Relaxed structures from a DFT study of these cases:
- Si2Cl6 adsorbed on a full inhibitor layer of (dimethylamino)trimethylsilane (bound by SiMe3(NMe2) → SiC5H14N* + ½ H2; 2.0 per nm²) on bare W(110)
- the reaction Si2Cl6 → Si(SiCl3)Cl2* + Cl* at a full inhibitor layer of (dimethylamino)trimethylsilane (bound by SiMe3(NMe2) → SiC5H14N* + ½ H2; 2.0 per nm²) on bare W(110)
- the reaction [C5H14NSi]* + Si2Cl6 → Cl* + [C5H14NSi]Si(SiCl3)Cl2* at a full inhibitor layer of (dimethylamino)trimethylsilane (bound by SiMe3(NMe2) → SiC5H14N* + ½ H2; 2.0 per nm²) on bare W(110)
- the reaction Si2Cl6 → Si2Cl5* + Cl* at a full inhibitor layer of (dimethylamino)trimethylsilane (bound by SiMe3(NMe2) → SiC5H14N* + ½ H2; 2.0 per nm²) on bare W(110)
- the reaction Si2Cl6 → Si2Cl6* (between the inhibitors) at a full inhibitor layer of (dimethylamino)trimethylsilane (bound by SiMe3(NMe2) → SiC5H14N* + ½ H2; 2.0 per nm²) on bare W(110)
- Si2Cl6 adsorbed on a full inhibitor layer of (dimethylamino)trimethylsilane (bound by SiMe3(NMe2) → SiC5H14N* + ½ H2; 2.0 per nm²), less one molecule per cell, on bare W(110)
- the reaction Si2Cl6 → Si(SiCl3)Cl2* + Cl* at a full inhibitor layer of (dimethylamino)trimethylsilane (bound by SiMe3(NMe2) → SiC5H14N* + ½ H2; 2.0 per nm²), less one molecule per cell, on bare W(110)

They can include metastable forms and reference structures, such as a clean host or a free molecule. Learned potentials proposed many of the starting structures, and made any amorphous part.

A slab (C15Cl6H42N3Si5W84), relaxed in r2SCAN+rVV10 with the first 42 atoms held:
155
Lattice="12.9382 0 0 -5.9863 11.47 0 0 0 30" pbc="T T F"
W 3.862 0.273 6
W 11.586 0.819 6
W 6.373 1.365 6
W 1.159 1.912 6
W 8.883 2.458 6
W 3.669 3.004 6
W -1.545 3.55 6
W 6.179 4.096 6
W 0.965 4.643 6
W 8.69 5.189 6
W 3.476 5.735 6
W -1.738 6.281 6
W 5.986 6.827 6
W 0.772 7.374 6
W 8.497 7.92 6
W 3.283 8.466 6
W -1.931 9.012 6
W 5.793 9.558 6
W 0.579 10.104 6
W -4.635 10.651 6
W 3.09 11.197 6
W 0 0 8.235
W 7.724 0.546 8.235
W 2.51 1.092 8.235
W 10.235 1.639 8.235
W 5.021 2.185 8.235
W -0.193 2.731 8.235
W 7.531 3.277 8.235
W 2.317 3.823 8.235
W 10.042 4.37 8.235
W 4.828 4.916 8.235
W -0.386 5.462 8.235
W 7.338 6.008 8.235
W 2.124 6.554 8.235
W -3.09 7.101 8.235
W 4.635 7.647 8.235
W -0.579 8.193 8.235
W 7.145 8.739 8.235
W 1.931 9.285 8.235
W -3.283 9.832 8.235
W 4.441 10.378 8.235
W -0.772 10.924 8.235
W 3.68 2.999 10.448
W 5.801 9.55 10.444
W 3.866 0.266 10.476
W 11.59 0.827 10.484
W 6.369 1.373 10.456
W 1.167 1.926 10.479
W 8.889 2.461 10.485
W -1.533 3.557 10.485
W 6.185 4.116 10.472
W 0.958 4.64 10.47
W 8.686 5.18 10.49
W 3.47 5.729 10.465
W -1.752 6.267 10.47
W 5.981 6.828 10.466
W 0.768 7.382 10.489
W 8.49 7.908 10.471
W 3.28 8.472 10.48
W -1.931 9.018 10.475
W 0.592 10.111 10.49
W -4.629 10.656 10.47
W 3.075 11.187 10.474
W 0.018 0.018 12.617
W 2.547 1.099 12.636
W 10.275 1.66 12.628
W 5.064 2.212 12.595
W 7.534 3.267 12.65
W 2.32 3.821 12.646
W 4.787 4.929 12.612
W 2.145 6.593 12.619
W -3.095 7.081 12.618
W 4.594 7.676 12.604
W -0.581 8.155 12.613
W 7.126 8.783 12.606
W -3.316 9.76 12.648
W 4.432 10.361 12.629
W -0.736 10.961 12.642
W 7.749 0.519 12.669
W -0.183 2.712 12.725
W -0.387 5.431 12.67
W 7.294 6.08 12.729
W 9.975 4.373 12.753
W 1.884 9.238 12.81
C 9.387 0.295 14.298
C 0.674 3.948 14.441
H 1.81 4.205 14.546
H 4.192 10.911 14.504
C 8.796 3.814 14.648
H 0.271 5.045 14.574
Cl -2.467 10.985 14.627
H 9.967 1.155 14.744
H 7.696 3.478 14.659
H 5.005 5.912 15.113
N 7.104 6.141 15.14
H 0.673 0.976 15.152
H 2.801 2.266 15.246
H 9.24 2.984 15.206
H -2.85 7.295 15.211
N 1.898 9.384 15.242
H 6.127 8.008 15.265
H 7.893 8.107 15.326
H 5.896 4.397 15.35
H -0.201 9.672 15.432
H 2.636 7.424 15.469
H 0.336 7.989 15.484
H 3.883 8.671 15.481
H 5.938 0.579 15.579
C 5.877 5.457 15.61
C 7.031 7.525 15.656
Si 2.294 11.113 15.665
H 10.959 3.722 15.825
Si 8.584 5.299 15.751
C 2.876 8.431 15.824
C 0.577 9.009 15.804
C -2.992 6.558 16.014
H -2.032 6.049 16.129
C 6.804 0.636 16.236
C 0.831 0.802 16.233
Si 0.332 3.562 16.226
H 7.12 1.684 16.267
C 2.804 2.289 16.343
H -4.437 11.459 16.34
H 11.249 2.114 16.439
C -1.429 3.163 16.584
H -0.116 0.552 16.709
H 3.459 1.496 16.709
H 3.162 3.258 16.684
H 5.754 5.568 16.697
N 1.391 2.073 16.842
H 6.983 7.529 16.756
H -3.199 7.112 16.938
H 2.839 8.45 16.922
H 0.599 9.042 16.905
H 0.324 5.86 16.964
H 4.381 10.642 17.007
H 1.952 5.237 17.166
C 3.403 11.093 17.198
H 6.531 0.335 17.254
C 0.897 4.986 17.294
H 9.551 0.662 17.506
H 7.445 3.902 17.519
C 8.193 4.697 17.502
H -1.745 3.485 17.576
H 9.103 4.3 17.96
H 2.95 10.574 18.048
H 7.841 5.509 18.147
Cl -2.076 10.463 18.151
H 0.693 4.847 18.357
Si 1.495 1.717 18.621
Cl 7.699 9.673 18.769
Si -3.759 11.021 19.142
Cl -0.36 1.863 19.443
Cl 2.762 3.048 19.499
Cl -3.388 11.046 21.147

A slab (C15Cl6H42N3Si5W84), relaxed in r2SCAN+rVV10 with the first 42 atoms held:
155
Lattice="12.9382 0 0 -5.9863 11.47 0 0 0 30" pbc="T T F"
W 3.862 0.273 6
W 11.586 0.819 6
W 6.373 1.365 6
W 1.159 1.912 6
W 8.883 2.458 6
W 3.669 3.004 6
W -1.545 3.55 6
W 6.179 4.096 6
W 0.965 4.643 6
W 8.69 5.189 6
W 3.476 5.735 6
W -1.738 6.281 6
W 5.986 6.827 6
W 0.772 7.374 6
W 8.497 7.92 6
W 3.283 8.466 6
W -1.931 9.012 6
W 5.793 9.558 6
W 0.579 10.104 6
W -4.635 10.651 6
W 3.09 11.197 6
W 0 0 8.235
W 7.724 0.546 8.235
W 2.51 1.092 8.235
W 10.235 1.639 8.235
W 5.021 2.185 8.235
W -0.193 2.731 8.235
W 7.531 3.277 8.235
W 2.317 3.823 8.235
W 10.042 4.37 8.235
W 4.828 4.916 8.235
W -0.386 5.462 8.235
W 7.338 6.008 8.235
W 2.124 6.554 8.235
W -3.09 7.101 8.235
W 4.635 7.647 8.235
W -0.579 8.193 8.235
W 7.145 8.739 8.235
W 1.931 9.285 8.235
W -3.283 9.832 8.235
W 4.441 10.378 8.235
W -0.772 10.924 8.235
W 3.68 2.999 10.449
W 5.801 9.549 10.444
W 3.865 0.266 10.476
W 11.59 0.827 10.484
W 6.369 1.374 10.456
W 1.167 1.927 10.479
W 8.889 2.46 10.484
W -1.533 3.558 10.485
W 6.185 4.117 10.47
W 0.958 4.64 10.47
W 8.686 5.181 10.49
W 3.469 5.729 10.466
W -1.752 6.268 10.469
W 5.981 6.829 10.465
W 0.768 7.382 10.489
W 8.49 7.908 10.471
W 3.28 8.471 10.479
W -1.931 9.018 10.475
W 0.592 10.111 10.488
W -4.629 10.655 10.47
W 3.075 11.188 10.473
W 0.019 0.019 12.615
W 2.546 1.099 12.637
W 10.276 1.659 12.628
W 5.066 2.213 12.594
W 7.537 3.267 12.649
W 2.317 3.822 12.649
W 4.788 4.93 12.613
W 2.144 6.594 12.619
W -3.094 7.082 12.617
W 4.595 7.676 12.606
W -0.58 8.158 12.612
W 7.127 8.781 12.605
W -3.315 9.759 12.649
W 4.432 10.359 12.627
W -0.736 10.961 12.639
W 7.749 0.519 12.668
W -0.184 2.711 12.725
W -0.387 5.431 12.669
W 7.296 6.078 12.727
W 9.976 4.374 12.752
W 1.881 9.238 12.808
C 9.385 0.291 14.297
C 0.669 3.946 14.445
H 4.188 10.903 14.503
C 8.804 3.804 14.649
H 1.803 4.208 14.55
H 0.258 5.04 14.58
Cl -2.472 10.997 14.623
H 9.969 1.148 14.744
H 7.702 3.472 14.658
H 5.013 5.89 15.092
N 7.111 6.13 15.135
H 0.682 0.973 15.156
H 9.247 2.974 15.207
H -2.877 7.299 15.22
N 1.886 9.386 15.242
H 2.803 2.279 15.267
H 6.127 7.993 15.277
H 7.893 8.1 15.314
H 5.909 4.382 15.357
H -0.211 9.689 15.425
H 2.61 7.421 15.464
H 0.313 8.001 15.474
H 3.865 8.659 15.489
H 5.942 0.598 15.567
C 5.884 5.445 15.602
C 7.038 7.513 15.655
Si 2.29 11.113 15.663
Si 8.588 5.288 15.753
C 2.855 8.425 15.825
C 0.561 9.018 15.798
H 10.955 3.774 15.871
C -2.997 6.556 16.019
H -2.027 6.066 16.121
C 6.805 0.648 16.228
C 0.829 0.8 16.238
Si 0.328 3.562 16.231
H 7.13 1.693 16.26
H 11.229 2.134 16.398
C 2.8 2.292 16.364
H -4.441 11.456 16.353
C -1.433 3.17 16.594
H -0.123 0.551 16.706
H 3.454 1.497 16.727
H 3.155 3.258 16.717
H 5.751 5.572 16.685
H 7.006 7.515 16.755
N 1.384 2.071 16.853
H -3.206 7.101 16.949
H 2.811 8.438 16.923
H 0.579 9.048 16.899
H 0.343 5.864 16.965
H 4.37 10.631 17.013
H 6.525 0.35 17.244
H 1.962 5.221 17.176
C 3.396 11.091 17.198
C 0.903 4.983 17.299
H 9.552 0.661 17.5
H 7.459 3.871 17.514
C 8.192 4.681 17.501
H -1.732 3.448 17.603
H 9.105 4.303 17.969
H 7.818 5.486 18.141
H 2.937 10.582 18.05
Cl -2.034 10.517 18.163
H 0.695 4.849 18.362
Si 1.478 1.702 18.63
Cl 7.751 9.628 18.707
Si -3.75 11.008 19.13
Cl -0.38 1.819 19.453
Cl 2.722 3.038 19.534
Cl -3.42 11.01 21.142

A slab (C10Cl6H28N2Si4W84), relaxed in r2SCAN+rVV10 with the first 42 atoms held:
134
Lattice="12.9382 0 0 -5.9863 11.47 0 0 0 25" pbc="T T F"
W 3.862 0.273 6
W 11.586 0.819 6
W 6.373 1.365 6
W 1.159 1.912 6
W 8.883 2.458 6
W 3.669 3.004 6
W -1.545 3.55 6
W 6.179 4.096 6
W 0.965 4.643 6
W 8.69 5.189 6
W 3.476 5.735 6
W -1.738 6.281 6
W 5.986 6.827 6
W 0.772 7.374 6
W 8.497 7.92 6
W 3.283 8.466 6
W -1.931 9.012 6
W 5.793 9.558 6
W 0.579 10.104 6
W -4.635 10.651 6
W 3.09 11.197 6
W 0 0 8.235
W 7.724 0.546 8.235
W 2.51 1.092 8.235
W 10.235 1.639 8.235
W 5.021 2.185 8.235
W -0.193 2.731 8.235
W 7.531 3.277 8.235
W 2.317 3.823 8.235
W 10.042 4.37 8.235
W 4.828 4.916 8.235
W -0.386 5.462 8.235
W 7.338 6.008 8.235
W 2.124 6.554 8.235
W -3.09 7.101 8.235
W 4.635 7.647 8.235
W -0.579 8.193 8.235
W 7.145 8.739 8.235
W 1.931 9.285 8.235
W -3.283 9.832 8.235
W 4.441 10.378 8.235
W -0.772 10.924 8.235
W 5.804 9.55 10.447
W 3.866 0.27 10.473
W 11.584 0.814 10.477
W 6.367 1.38 10.459
W 1.164 1.913 10.477
W 8.887 2.458 10.488
W 3.665 3.001 10.475
W -1.538 3.549 10.468
W 6.184 4.114 10.474
W 0.964 4.643 10.473
W 8.687 5.182 10.489
W 3.473 5.729 10.466
W -1.742 6.265 10.477
W 5.979 6.829 10.468
W 0.776 7.385 10.483
W 8.488 7.905 10.476
W 3.279 8.469 10.478
W -1.935 9.013 10.464
W 0.581 10.11 10.491
W -4.633 10.662 10.473
W 3.073 11.185 10.474
W 0.022 0.02 12.637
W 10.266 1.634 12.625
W 5.075 2.178 12.602
W -0.214 2.732 12.629
W 2.307 3.822 12.648
W 4.811 4.915 12.605
W -0.409 5.449 12.631
W 2.111 6.553 12.614
W -3.099 7.087 12.625
W 4.591 7.664 12.605
W -0.602 8.181 12.624
W 7.136 8.761 12.598
W -3.271 9.809 12.611
W 4.421 10.347 12.613
W -0.751 10.916 12.612
W 7.763 0.512 12.668
W 2.534 1.081 12.677
W 7.552 3.259 12.66
W 9.999 4.372 12.739
W 7.313 6.06 12.741
W 1.875 9.23 12.819
C 9.402 0.26 14.326
H 4.172 10.856 14.518
C 8.895 3.776 14.639
H 7.839 3.329 14.693
H 9.988 1.092 14.8
H 5.083 5.88 15.127
N 7.186 6.102 15.136
H 9.455 3.001 15.174
H -2.735 7.203 15.237
N 1.883 9.356 15.209
H 6.227 7.978 15.296
H 7.997 8.06 15.319
H 5.934 0.585 15.383
Cl 3.157 0.862 15.437
H 5.971 4.364 15.372
H 2.649 7.405 15.441
H -0.226 9.608 15.395
H 0.344 7.938 15.501
H 3.88 8.673 15.473
C 5.957 5.426 15.62
C 7.135 7.487 15.664
Si 2.256 11.087 15.667
Cl 2.288 4.081 15.776
Si 8.662 5.241 15.76
C 2.871 8.415 15.799
C 0.567 8.971 15.786
C -2.873 6.446 16.019
Cl 6.732 11.256 15.962
C 6.724 0.593 16.13
H -1.932 5.89 16.071
H 7.032 1.636 16.257
Si 2.275 2.247 16.68
H 5.841 5.547 16.704
Cl -1.269 2.876 16.75
H 7.11 7.489 16.764
H 2.819 8.429 16.894
H 0.59 9.039 16.883
H -3.018 6.972 16.969
H 6.332 0.241 17.09
Si 0.12 1.434 17.122
H 4.204 10.551 17.189
C 3.242 11.059 17.267
H 7.512 3.816 17.494
C 8.268 4.604 17.489
H 9.423 0.625 17.562
H 9.181 4.184 17.921
H 2.674 10.596 18.079
H 7.933 5.398 18.163
Cl 3.366 2.358 18.404
Cl -0.025 0.883 19.083

A slab (C10Cl6H28N2Si4W84), relaxed in r2SCAN+rVV10 with the first 42 atoms held:
134
Lattice="12.9382 0 0 -5.9863 11.47 0 0 0 25" pbc="T T F"
W 3.862 0.273 6
W 11.586 0.819 6
W 6.373 1.365 6
W 1.159 1.912 6
W 8.883 2.458 6
W 3.669 3.004 6
W -1.545 3.55 6
W 6.179 4.096 6
W 0.965 4.643 6
W 8.69 5.189 6
W 3.476 5.735 6
W -1.738 6.281 6
W 5.986 6.827 6
W 0.772 7.374 6
W 8.497 7.92 6
W 3.283 8.466 6
W -1.931 9.012 6
W 5.793 9.558 6
W 0.579 10.104 6
W -4.635 10.651 6
W 3.09 11.197 6
W 0 0 8.235
W 7.724 0.546 8.235
W 2.51 1.092 8.235
W 10.235 1.639 8.235
W 5.021 2.185 8.235
W -0.193 2.731 8.235
W 7.531 3.277 8.235
W 2.317 3.823 8.235
W 10.042 4.37 8.235
W 4.828 4.916 8.235
W -0.386 5.462 8.235
W 7.338 6.008 8.235
W 2.124 6.554 8.235
W -3.09 7.101 8.235
W 4.635 7.647 8.235
W -0.579 8.193 8.235
W 7.145 8.739 8.235
W 1.931 9.285 8.235
W -3.283 9.832 8.235
W 4.441 10.378 8.235
W -0.772 10.924 8.235
W 6.365 1.372 10.446
W -1.916 9.001 10.448
W 3.87 0.243 10.471
W 11.587 0.833 10.483
W 1.163 1.918 10.492
W 8.879 2.469 10.478
W 3.665 2.993 10.473
W -1.565 3.565 10.458
W 6.176 4.114 10.471
W 0.964 4.638 10.492
W 8.666 5.181 10.476
W 3.469 5.72 10.478
W -1.755 6.262 10.48
W 5.983 6.836 10.459
W 0.794 7.392 10.467
W 8.497 7.92 10.492
W 3.272 8.463 10.48
W 5.814 9.561 10.452
W 0.586 10.103 10.488
W -4.637 10.677 10.48
W 3.078 11.181 10.462
W 7.759 0.495 12.641
W 10.233 1.618 12.601
W 5.073 2.176 12.595
W 7.56 3.244 12.643
W 4.849 4.911 12.598
W -0.386 5.509 12.557
W -3.175 7.019 12.612
W 4.603 7.666 12.589
W -0.59 8.23 12.618
W 7.108 8.751 12.598
W 4.402 10.355 12.585
W -0.71 10.96 12.611
W -0.025 0.049 12.718
W 2.589 1.096 12.699
W -0.266 2.733 12.703
W 7.323 6.056 12.747
W 2.166 6.539 12.678
W -3.264 9.813 12.712
W 2.332 3.801 12.757
W 9.952 4.347 12.816
W 1.871 9.199 12.851
C 9.375 0.271 14.278
Si 1.287 2.098 14.512
Cl -2.243 8.248 14.517
H 4.111 10.862 14.5
H 7.826 2.945 14.636
Cl -1.151 4.383 14.589
H 9.979 1.106 14.735
C 8.757 3.617 14.671
Si -3.934 11.066 14.696
Cl 2.227 5.281 14.841
H 4.934 6.027 14.798
H 5.586 4.39 15.141
N 7.023 5.968 15.126
H 9.442 2.92 15.174
H 6.304 7.947 15.237
N 2.052 9.366 15.243
H 5.69 0.156 15.315
Cl 6.862 10.794 15.335
C 5.663 5.45 15.4
H 4.152 9.027 15.445
H 3.142 7.58 15.534
H 8.049 7.791 15.508
H -0.044 9.339 15.584
Si 2.187 11.142 15.617
C 7.082 7.332 15.702
H 0.745 7.755 15.663
C 3.21 8.628 15.823
H 6.595 1.518 15.935
Si 8.259 4.886 15.925
C 0.846 8.812 15.916
C 6.507 0.43 15.985
H -2.62 6.334 16.022
H 5.374 5.573 16.451
Cl 1.096 2.43 16.555
Cl -3.054 10.857 16.589
C 9.652 5.83 16.714
H 6.901 7.312 16.786
H 3.198 8.699 16.916
H 6.221 0.162 17.008
H 0.939 8.91 17.005
H 6.563 3.422 17.127
H 4.178 11.047 17.158
C 3.137 11.369 17.22
H 10.248 5.1 17.27
C 7.417 4.049 17.385
H 9.278 6.561 17.435
H 9.126 0.968 17.457
H 8.156 3.414 17.883
H 7.081 4.78 18.126
H 2.663 10.858 18.062

A slab (C10Cl6H28N2Si4W84), relaxed in r2SCAN+rVV10 with the first 42 atoms held:
134
Lattice="12.9382 0 0 -5.9863 11.47 0 0 0 25" pbc="T T F"
W 3.862 0.273 6
W 11.586 0.819 6
W 6.373 1.365 6
W 1.159 1.912 6
W 8.883 2.458 6
W 3.669 3.004 6
W -1.545 3.55 6
W 6.179 4.096 6
W 0.965 4.643 6
W 8.69 5.189 6
W 3.476 5.735 6
W -1.738 6.281 6
W 5.986 6.827 6
W 0.772 7.374 6
W 8.497 7.92 6
W 3.283 8.466 6
W -1.931 9.012 6
W 5.793 9.558 6
W 0.579 10.104 6
W -4.635 10.651 6
W 3.09 11.197 6
W 0 0 8.235
W 7.724 0.546 8.235
W 2.51 1.092 8.235
W 10.235 1.639 8.235
W 5.021 2.185 8.235
W -0.193 2.731 8.235
W 7.531 3.277 8.235
W 2.317 3.823 8.235
W 10.042 4.37 8.235
W 4.828 4.916 8.235
W -0.386 5.462 8.235
W 7.338 6.008 8.235
W 2.124 6.554 8.235
W -3.09 7.101 8.235
W 4.635 7.647 8.235
W -0.579 8.193 8.235
W 7.145 8.739 8.235
W 1.931 9.285 8.235
W -3.283 9.832 8.235
W 4.441 10.378 8.235
W -0.772 10.924 8.235
W 5.803 9.551 10.447
W 3.865 0.27 10.47
W 11.584 0.814 10.479
W 6.367 1.378 10.458
W 1.162 1.911 10.474
W 8.886 2.458 10.489
W 3.671 3.003 10.464
W -1.538 3.549 10.47
W 6.186 4.114 10.476
W 0.961 4.643 10.469
W 8.688 5.182 10.489
W 3.472 5.73 10.467
W -1.746 6.269 10.474
W 5.979 6.827 10.469
W 0.777 7.385 10.484
W 8.489 7.906 10.478
W 3.279 8.467 10.478
W -1.935 9.016 10.468
W 0.582 10.108 10.489
W -4.633 10.657 10.472
W 3.073 11.184 10.473
W 0.03 0.016 12.649
W 2.523 1.097 12.635
W 10.267 1.632 12.627
W 5.056 2.178 12.608
W -0.2 2.729 12.641
W 2.316 3.814 12.628
W 4.806 4.911 12.613
W -0.401 5.447 12.63
W 2.117 6.535 12.624
W -3.102 7.09 12.62
W 4.596 7.66 12.607
W -0.603 8.186 12.626
W 7.133 8.757 12.597
W -3.281 9.83 12.627
W 4.422 10.348 12.61
W -0.762 10.922 12.623
W 7.759 0.507 12.661
W 7.554 3.255 12.663
W 10.004 4.373 12.733
W 7.309 6.052 12.748
W 1.875 9.222 12.813
C 9.373 0.258 14.319
H 4.118 10.844 14.524
C 8.946 3.765 14.641
H 7.905 3.291 14.705
H 9.952 1.079 14.817
H 5.104 5.807 15.149
N 7.205 6.074 15.141
H 9.537 3.013 15.181
H -2.73 7.218 15.21
N 1.887 9.331 15.19
H 6.209 7.926 15.33
H 7.977 8.049 15.321
H 5.745 0.365 15.36
H 6.028 4.312 15.387
H -0.233 9.46 15.352
H 2.749 7.422 15.453
H 0.438 7.831 15.523
H 3.916 8.75 15.465
C 5.993 5.374 15.635
Si 2.171 11.084 15.623
C 7.135 7.455 15.678
Si 8.699 5.234 15.754
C 2.92 8.447 15.794
C 0.592 8.885 15.772
Cl 6.62 11.048 15.82
C 6.578 0.516 16.046
H 6.789 1.59 16.043
C -2.859 6.467 16
H -1.909 5.928 16.064
Cl 3.502 2.419 16.26
Cl -0.345 2.862 16.369
H 5.885 5.494 16.719
Cl -2.784 10.577 16.692
H 7.131 7.45 16.778
H -3.017 7.001 16.944
H 2.867 8.478 16.888
H 0.599 8.995 16.866
H 6.27 0.234 17.059
Si 0.268 1.064 17.097
H 4.102 10.67 17.2
C 3.116 11.133 17.246
Si 2.601 0.949 17.33
H 9.247 0.713 17.522
H 7.601 3.782 17.497
C 8.341 4.585 17.485
H 9.274 4.177 17.889
H 2.554 10.665 18.059
H 8.01 5.365 18.176
Cl 12.34 0.743 18.919
Cl 3.1 1.153 19.299

A slab (C10H28N2Si2W84), relaxed in r2SCAN+rVV10 with the first 42 atoms held:
126
Lattice="12.9382 0 0 -5.9863 11.47 0 0 0 25" pbc="T T F"
W 3.862 0.273 6
W 11.586 0.819 6
W 6.373 1.365 6
W 1.159 1.912 6
W 8.883 2.458 6
W 3.669 3.004 6
W -1.545 3.55 6
W 6.179 4.096 6
W 0.965 4.643 6
W 8.69 5.189 6
W 3.476 5.735 6
W -1.738 6.281 6
W 5.986 6.827 6
W 0.772 7.374 6
W 8.497 7.92 6
W 3.283 8.466 6
W -1.931 9.012 6
W 5.793 9.558 6
W 0.579 10.104 6
W -4.635 10.651 6
W 3.09 11.197 6
W 0 0 8.235
W 7.724 0.546 8.235
W 2.51 1.092 8.235
W 10.235 1.639 8.235
W 5.021 2.185 8.235
W -0.193 2.731 8.235
W 7.531 3.277 8.235
W 2.317 3.823 8.235
W 10.042 4.37 8.235
W 4.828 4.916 8.235
W -0.386 5.462 8.235
W 7.338 6.008 8.235
W 2.124 6.554 8.235
W -3.09 7.101 8.235
W 4.635 7.647 8.235
W -0.579 8.193 8.235
W 7.145 8.739 8.235
W 1.931 9.285 8.235
W -3.283 9.832 8.235
W 4.441 10.378 8.235
W -0.772 10.924 8.235
W 5.805 9.551 10.448
W 3.866 0.271 10.473
W 11.582 0.816 10.475
W 6.368 1.377 10.458
W 1.163 1.913 10.473
W 8.884 2.458 10.487
W 3.67 3.001 10.469
W -1.539 3.551 10.468
W 6.185 4.113 10.477
W 0.96 4.643 10.47
W 8.687 5.183 10.488
W 3.471 5.728 10.468
W -1.746 6.268 10.473
W 5.981 6.828 10.47
W 0.778 7.384 10.483
W 8.49 7.907 10.478
W 3.28 8.467 10.479
W -1.932 9.015 10.466
W 0.584 10.108 10.487
W -4.632 10.658 10.469
W 3.074 11.183 10.474
W 0.029 0.017 12.629
W 2.52 1.095 12.647
W 10.269 1.634 12.626
W 5.053 2.177 12.615
W -0.198 2.724 12.638
W 2.314 3.811 12.634
W 4.804 4.911 12.615
W -0.4 5.442 12.631
W 2.119 6.534 12.622
W -3.102 7.092 12.62
W 4.595 7.661 12.604
W -0.601 8.185 12.62
W 7.131 8.769 12.606
W -3.281 9.832 12.625
W 4.433 10.352 12.621
W -0.762 10.924 12.626
W 7.758 0.507 12.662
W 7.552 3.255 12.661
W 10 4.375 12.731
W 7.308 6.058 12.744
W 1.88 9.224 12.81
C 9.378 0.268 14.315
H 4.146 10.872 14.532
C 8.933 3.772 14.638
H 7.893 3.297 14.705
H 9.942 1.098 14.812
H 5.1 5.833 15.147
N 7.201 6.087 15.132
H 9.528 3.023 15.175
H -2.725 7.222 15.189
N 1.895 9.33 15.188
H 6.215 7.945 15.324
H 7.982 8.058 15.316
H 5.749 0.357 15.403
H 6.012 4.331 15.377
H 2.753 7.418 15.445
H -0.227 9.461 15.36
H 0.445 7.83 15.512
H 3.923 8.742 15.45
C 5.986 5.392 15.627
Si 2.184 11.081 15.621
Si 8.693 5.246 15.745
C 7.137 7.467 15.671
C 2.929 8.442 15.785
C 0.6 8.881 15.77
H -1.91 5.922 16.036
C -2.855 6.471 15.978
C 6.594 0.505 16.075
H 6.803 1.579 16.078
H 5.883 5.509 16.713
H 7.133 7.459 16.771
H -3.003 7.008 16.921
H 2.881 8.472 16.88
H 0.613 8.98 16.864
H 6.306 0.215 17.091
H 4.18 10.711 17.12
C 3.178 11.133 17.217
H 9.276 0.714 17.505
H 7.6 3.806 17.499
C 8.339 4.609 17.481
H 9.271 4.206 17.89
H 2.669 10.628 18.042
H 8.005 5.394 18.164

A slab (C10Cl6H28N2Si4W84), relaxed in r2SCAN+rVV10 with the first 42 atoms held:
134
Lattice="12.9382 0 0 -5.9863 11.47 0 0 0 25" pbc="T T F"
W 3.862 0.273 6
W 11.586 0.819 6
W 6.373 1.365 6
W 1.159 1.912 6
W 8.883 2.458 6
W 3.669 3.004 6
W -1.545 3.55 6
W 6.179 4.096 6
W 0.965 4.643 6
W 8.69 5.189 6
W 3.476 5.735 6
W -1.738 6.281 6
W 5.986 6.827 6
W 0.772 7.374 6
W 8.497 7.92 6
W 3.283 8.466 6
W -1.931 9.012 6
W 5.793 9.558 6
W 0.579 10.104 6
W -4.635 10.651 6
W 3.09 11.197 6
W 0 0 8.235
W 7.724 0.546 8.235
W 2.51 1.092 8.235
W 10.235 1.639 8.235
W 5.021 2.185 8.235
W -0.193 2.731 8.235
W 7.531 3.277 8.235
W 2.317 3.823 8.235
W 10.042 4.37 8.235
W 4.828 4.916 8.235
W -0.386 5.462 8.235
W 7.338 6.008 8.235
W 2.124 6.554 8.235
W -3.09 7.101 8.235
W 4.635 7.647 8.235
W -0.579 8.193 8.235
W 7.145 8.739 8.235
W 1.931 9.285 8.235
W -3.283 9.832 8.235
W 4.441 10.378 8.235
W -0.772 10.924 8.235
W 5.808 9.549 10.445
W 3.866 0.25 10.471
W 11.586 0.825 10.479
W 6.365 1.381 10.456
W 1.161 1.921 10.489
W 8.881 2.458 10.478
W 3.669 2.994 10.468
W -1.541 3.548 10.474
W 6.179 4.119 10.472
W 0.949 4.641 10.489
W 8.683 5.179 10.481
W 3.467 5.724 10.478
W -1.753 6.264 10.473
W 5.984 6.83 10.464
W 0.789 7.384 10.479
W 8.496 7.915 10.495
W 3.276 8.469 10.466
W -1.917 9.002 10.459
W 0.582 10.112 10.488
W -4.634 10.669 10.467
W 3.074 11.187 10.462
W 7.757 0.511 12.648
W 10.254 1.633 12.606
W 5.066 2.198 12.605
W 7.558 3.255 12.645
W 4.827 4.924 12.617
W -0.423 5.401 12.622
W 2.159 6.62 12.622
W -3.145 7.002 12.622
W 4.603 7.662 12.606
W -0.59 8.249 12.613
W 7.116 8.726 12.603
W 4.388 10.338 12.576
W -0.719 10.983 12.617
W 6.936 11.455 12.646
W 2.531 1.091 12.701
W -0.233 2.684 12.728
W 2.329 3.832 12.736
W 10.001 4.367 12.737
W -3.276 9.818 12.713
W 7.336 6.048 12.777
W 1.855 9.234 12.84
C 9.399 0.27 14.278
Cl -2.253 8.283 14.496
H 4.113 10.836 14.489
H 7.908 3.036 14.632
C 8.906 3.61 14.62
Cl 1.242 5.476 14.563
H 10.026 1.074 14.749
Si -3.97 11.115 14.687
Si 2.128 2.403 14.765
H 5.088 5.914 15.034
H 9.538 2.864 15.121
N 7.206 5.965 15.163
N 1.996 9.401 15.242
H 5.843 4.323 15.291
Cl 6.844 10.918 15.27
H 5.75 0.328 15.373
Cl 0 2.64 15.371
H 6.393 7.906 15.36
H 4.066 8.921 15.442
H 2.966 7.544 15.519
H 8.162 7.845 15.46
C 5.896 5.379 15.561
H -0.101 9.509 15.571
Si 2.218 11.166 15.633
H -2.109 5.924 15.654
C 7.244 7.332 15.742
H 0.585 7.879 15.657
C 3.099 8.584 15.82
Si 8.55 4.931 15.87
C 0.752 8.927 15.906
C 6.588 0.542 16.037
H 6.74 1.624 16.004
C -2.851 5.817 16.443
Cl 3.086 2.843 16.567
H 5.719 5.482 16.637
Cl -3.134 10.806 16.596
H 7.172 7.297 16.838
H -3.033 6.793 16.897
H 3.091 8.646 16.913
H 0.843 9.016 16.997
H 6.3 0.277 17.061
H 4.231 10.95 17.134
H -2.419 5.174 17.217
C 3.209 11.321 17.221
H 6.99 3.523 17.302
C 7.869 4.153 17.444
H 9.253 0.914 17.475
H 8.659 3.53 17.874
H 2.726 10.819 18.063
H 7.62 4.907 18.197
